Relaxed point defects in Ba4HfO6 (R-3c)

Each is one defect in a periodic cell, named by the atoms that it adds and removes. Nearby atoms may have rearranged, and its site needn't be the most stable one. Unless it was free, the lattice is the bulk crystal's, which may come from another functional.

As in place of one O atom (AsBa24Hf6O35, charge -1), loosely relaxed in r2SCAN:
66
Lattice="5.1954 8.9987 0 10.3908 0 0 0 0 -12.9094" pbc="T T T"
O 9.442 4.68 -12.093
O 12.127 5.972 -12.039
O 9.692 7.681 -12.015
Ba 7.073 6.275 -11.912
Ba 5.039 3.017 -11.827
O 4.522 7.402 -11.777
Ba 12.273 8.806 -11.824
O 1.716 0.201 -11.738
O 9.369 1.363 -11.747
Ba 11.739 2.97 -11.673
Hf 10.415 6.093 -10.789
Ba 8.264 3.366 -10.108
O 6.107 1.637 -9.875
O 5.784 4.608 -9.855
O 3.421 2.802 -9.779
O 11.235 4.613 -9.685
Ba 13.666 5.752 -9.661
Ba 5.327 8.744 -9.695
Ba 3.75 0.009 -9.644
O 8.668 6.187 -9.606
O 11.344 7.455 -9.497
Hf 5.179 3.009 -8.598
As 9.672 1.985 -7.986
Ba 10.346 5.722 -7.566
O 14.602 7.569 -7.623
O 6.962 8.656 -7.593
Ba 7.007 0.191 -7.547
Ba 6.677 5.91 -7.516
O 6.776 3.23 -7.353
O 4.161 4.43 -7.368
O 4.509 1.426 -7.344
Ba 2.07 2.716 -7.306
Hf 5.261 8.871 -6.39
O 11.073 7.487 -5.586
O 8.694 5.718 -5.477
Ba 5.211 3.029 -5.36
O 11.472 4.573 -5.428
Ba 13.705 6.228 -5.368
Ba 8.573 8.693 -5.376
O 8.715 0.112 -5.192
Ba 8.933 2.966 -5.179
O 5.911 7.319 -5.183
O 1.092 1.272 -5.149
Hf 10.421 5.979 -4.307
O 4.21 1.615 -3.369
O 4.536 4.584 -3.35
O 6.911 2.803 -3.341
Ba 1.879 3.217 -3.173
Ba 7.09 5.75 -3.196
Ba 5.21 8.936 -3.208
Ba 11.84 8.989 -3.222
O 12.126 6.235 -3.074
O 9.384 7.396 -3.108
O 9.735 4.43 -3.007
Hf 5.199 3.002 -2.13
O 11.067 1.571 -1.272
O 13.862 8.807 -1.263
O 6.256 7.6 -1.245
Ba 3.314 0.269 -1.074
Ba 8.535 2.775 -1.093
Ba 3.73 6.018 -1.075
Ba 10.425 6.089 -1.087
O 3.461 3.193 -0.952
O 5.876 1.436 -0.894
O 6.219 4.374 -0.878
Hf 10.382 0.017 -0.02

As in place of one O atom (AsBa24Hf6O35, charge +1), loosely relaxed in r2SCAN:
66
Lattice="5.1954 8.9987 0 10.3908 0 0 0 0 -12.9094" pbc="T T T"
O 9.48 4.706 -12.171
O 12.159 5.927 -11.999
O 9.69 7.663 -11.974
Ba 5.004 3.018 -11.87
Ba 11.768 3.032 -11.856
Ba 7.061 6.338 -11.912
O 9.35 1.42 -11.777
Ba 12.233 8.795 -11.847
O 1.68 0.255 -11.685
O 4.536 7.445 -11.685
Hf 10.429 6.05 -10.785
Ba 8.21 3.426 -10.333
O 6.074 1.568 -9.922
O 5.824 4.527 -9.798
Ba 10.282 0.029 -9.706
O 3.448 2.812 -9.72
O 11.163 4.47 -9.692
Ba 13.686 5.749 -9.679
Ba 8.871 8.96 -9.712
O 8.643 6.168 -9.621
O 11.371 7.35 -9.481
Hf 5.142 2.897 -8.663
As 9.095 2.315 -7.786
O 14.588 7.583 -7.678
O 6.75 8.997 -7.712
Ba 10.256 5.668 -7.56
Ba 6.648 5.936 -7.58
Ba 6.916 0.007 -7.531
Ba 1.945 2.73 -7.393
O 7.262 2.819 -7.407
O 4.512 1.415 -7.335
O 4.405 4.324 -7.291
Hf 5.168 8.858 -6.356
O 10.978 7.499 -5.627
O 11.475 4.585 -5.451
Ba 5.428 2.928 -5.379
O 8.655 5.638 -5.443
Ba 8.533 8.746 -5.371
Ba 13.727 6.138 -5.344
O 5.947 7.368 -5.28
O 8.668 0.044 -5.168
O 0.965 1.321 -5.188
Ba 9.067 2.924 -4.883
Hf 10.406 6.008 -4.321
O 4.224 1.642 -3.434
O 4.594 4.569 -3.417
O 6.958 2.795 -3.262
Ba 1.926 3.247 -3.199
Ba 7.111 5.754 -3.174
Ba 5.221 8.885 -3.188
Ba 11.844 8.976 -3.214
O 12.146 6.252 -3.13
O 9.37 7.431 -3.138
O 9.768 4.5 -2.934
Hf 5.207 3.008 -2.147
O 11.069 1.552 -1.297
O 6.245 7.609 -1.208
O 13.87 8.783 -1.246
Ba 3.309 0.278 -1.098
Ba 8.547 2.809 -1.085
Ba 3.754 6.022 -1.072
Ba 10.481 6.176 -1.098
O 3.446 3.208 -0.989
O 5.828 1.427 -0.891
O 6.185 4.38 -0.86
Hf 10.376 0.029 -0.015

As in place of one O atom (AsBa24Hf6O35, charge +3), loosely relaxed in r2SCAN:
66
Lattice="5.1954 8.9987 0 10.3908 0 0 0 0 -12.9094" pbc="T T T"
O 9.496 4.726 -12.064
O 9.753 7.74 -11.972
Ba 4.91 2.989 -11.928
Ba 11.693 3.016 -11.851
Ba 6.974 6.312 -11.949
Ba 12.291 8.884 -11.895
O 9.356 1.436 -11.789
O 12.097 5.761 -11.767
O 1.724 0.258 -11.735
O 4.537 7.484 -11.651
Hf 10.284 6.231 -10.871
Ba 8.099 3.38 -10.341
O 5.982 1.601 -9.878
O 5.754 4.544 -9.858
Ba 3.622 0.024 -9.652
Ba 10.421 0.13 -9.733
O 3.262 2.893 -9.714
Ba 13.775 5.928 -9.72
O 8.619 6.169 -9.656
O 11.336 7.108 -9.349
O 10.367 3.237 -8.883
Hf 4.955 2.986 -8.742
As 9.214 2.196 -7.896
O 14.62 7.707 -7.746
O 6.862 8.939 -7.661
Ba 6.65 5.97 -7.605
Ba 12.089 8.959 -7.582
Ba 10.154 5.586 -7.53
O 7.864 3.291 -7.357
O 4.6 1.495 -7.339
O 4.438 4.378 -7.299
Ba 2.017 2.687 -7.154
Hf 5.243 8.849 -6.346
O 11.052 7.487 -5.644
O 11.451 4.571 -5.452
Ba 5.609 2.996 -5.439
O 8.699 5.777 -5.399
Ba 13.742 6.144 -5.377
O 8.677 0.197 -5.322
O 5.9 7.34 -5.267
Ba 8.608 8.746 -5.338
O 1.031 1.275 -5.119
Ba 9.148 2.965 -4.902
Hf 10.458 6.042 -4.309
O 4.321 1.673 -3.519
O 4.657 4.581 -3.455
O 7.031 2.821 -3.258
Ba 6.671 0.013 -3.238
Ba 1.956 3.217 -3.217
Ba 7.144 5.788 -3.178
Ba 15.521 8.889 -3.196
O 12.224 6.26 -3.138
O 9.479 7.458 -3.066
O 9.808 4.531 -2.913
Hf 5.243 3.016 -2.2
O 11.064 1.558 -1.309
Ba 3.321 0.283 -1.159
O 6.209 7.609 -1.234
O 13.845 8.779 -1.204
Ba 8.556 2.848 -1.092
O 3.45 3.217 -1.059
Ba 3.81 6.007 -1.136
Ba 10.61 6.127 -1.118
O 5.84 1.435 -0.904
O 6.18 4.378 -0.836
Hf 10.387 0.042 -0.042

As in place of one O atom (AsBa24Hf6O35, atomic moments summing to 0.6 μB), loosely relaxed in r2SCAN:
66
Lattice="5.1954 8.9987 0 10.3908 0 0 0 0 -12.9094" pbc="T T T"
O 9.447 4.682 -12.125
O 12.131 5.949 -12.021
O 9.686 7.67 -11.998
Ba 7.063 6.307 -11.914
Ba 5.003 3.015 -11.848
Ba 11.769 3.004 -11.772
Ba 12.254 8.792 -11.842
O 1.696 0.221 -11.717
O 9.366 1.387 -11.739
O 4.529 7.409 -11.742
Hf 10.411 6.07 -10.788
Ba 8.224 3.397 -10.194
O 6.084 1.6 -9.911
O 5.774 4.579 -9.85
O 3.42 2.793 -9.768
O 11.199 4.539 -9.695
Ba 13.663 5.743 -9.665
Ba 5.21 8.844 -9.718
Ba 8.908 8.992 -9.683
O 8.65 6.167 -9.612
O 11.337 7.408 -9.487
Hf 5.181 2.96 -8.619
As 9.514 2.128 -7.917
O 14.573 7.589 -7.65
O 6.856 8.796 -7.662
Ba 10.307 5.687 -7.564
Ba 6.67 5.898 -7.555
Ba 6.964 0.122 -7.544
Ba 2.059 2.717 -7.363
O 6.888 3.124 -7.439
O 4.496 1.407 -7.344
O 4.214 4.377 -7.339
Hf 5.224 8.85 -6.371
O 11.032 7.495 -5.612
O 8.675 5.69 -5.46
Ba 5.304 2.995 -5.381
O 11.466 4.578 -5.432
Ba 13.702 6.181 -5.363
Ba 8.547 8.719 -5.379
O 8.691 0.098 -5.194
O 1.036 1.288 -5.168
O 5.913 7.329 -5.228
Ba 8.992 2.96 -5.01
Hf 10.414 6 -4.311
O 4.213 1.627 -3.402
O 4.557 4.578 -3.381
O 6.93 2.805 -3.304
Ba 1.897 3.227 -3.192
Ba 7.092 5.759 -3.189
Ba 5.207 8.92 -3.2
Ba 11.833 8.992 -3.215
O 12.134 6.252 -3.1
O 9.376 7.414 -3.122
O 9.748 4.464 -2.97
Hf 5.196 3.004 -2.138
O 11.061 1.562 -1.276
O 13.862 8.797 -1.25
O 6.244 7.607 -1.23
Ba 3.311 0.271 -1.089
Ba 8.53 2.78 -1.089
Ba 3.732 6.017 -1.074
Ba 10.447 6.13 -1.092
O 3.446 3.2 -0.976
O 5.848 1.43 -0.893
O 6.201 4.377 -0.874
Hf 10.374 0.02 -0.017

As in place of one O atom (AsBa24Hf6O35, charge +2, atomic moments summing to 0.7 μB), loosely relaxed in r2SCAN:
66
Lattice="5.1954 8.9987 0 10.3908 0 0 0 0 -12.9094" pbc="T T T"
O 9.494 4.731 -12.083
O 9.713 7.721 -11.977
Ba 4.905 2.999 -11.854
Ba 6.975 6.338 -11.907
Ba 12.281 8.855 -11.875
O 9.318 1.424 -11.815
Ba 11.709 3.018 -11.77
O 12.106 5.761 -11.789
O 1.705 0.257 -11.734
O 4.527 7.49 -11.657
Hf 10.307 6.236 -10.87
Ba 8.112 3.378 -10.372
O 6.027 1.563 -9.934
O 5.794 4.578 -9.881
Ba 10.398 0.182 -9.706
O 3.392 2.867 -9.706
Ba 3.434 5.884 -9.68
Ba 3.656 0.082 -9.624
O 8.706 6.079 -9.598
O 11.377 7.208 -9.424
O 10.643 3.068 -9.176
Hf 5.173 2.982 -8.629
As 9.381 2.536 -7.883
O 14.611 7.703 -7.74
O 6.865 8.922 -7.676
Ba 6.976 0.123 -7.553
Ba 6.741 5.884 -7.572
O 6.973 3.062 -7.5
Ba 10.376 5.633 -7.548
O 4.524 1.438 -7.335
O 4.316 4.405 -7.317
Ba 2.109 2.695 -7.233
Hf 5.268 8.825 -6.367
O 11.061 7.498 -5.641
O 8.729 5.724 -5.475
Ba 5.427 3.013 -5.374
O 11.508 4.589 -5.41
Ba 13.745 6.174 -5.365
Ba 8.607 8.737 -5.362
O 8.708 0.181 -5.303
O 5.941 7.335 -5.271
O 0.997 1.301 -5.17
Ba 9.09 2.964 -4.921
Hf 10.458 6.031 -4.322
O 4.259 1.653 -3.434
O 4.619 4.611 -3.381
O 6.983 2.827 -3.271
Ba 6.658 0.019 -3.225
Ba 1.944 3.224 -3.198
Ba 7.141 5.769 -3.172
Ba 5.167 8.89 -3.202
O 12.195 6.274 -3.116
O 9.444 7.437 -3.091
O 9.779 4.518 -2.94
Hf 5.226 3.021 -2.138
O 11.062 1.553 -1.315
O 6.213 7.599 -1.227
O 13.85 8.773 -1.241
Ba 3.311 0.288 -1.137
Ba 8.553 2.832 -1.1
Ba 3.785 6.01 -1.095
Ba 10.567 6.117 -1.119
O 3.446 3.218 -1.019
O 5.844 1.433 -0.887
O 6.195 4.383 -0.82
Hf 10.379 0.04 -0.032
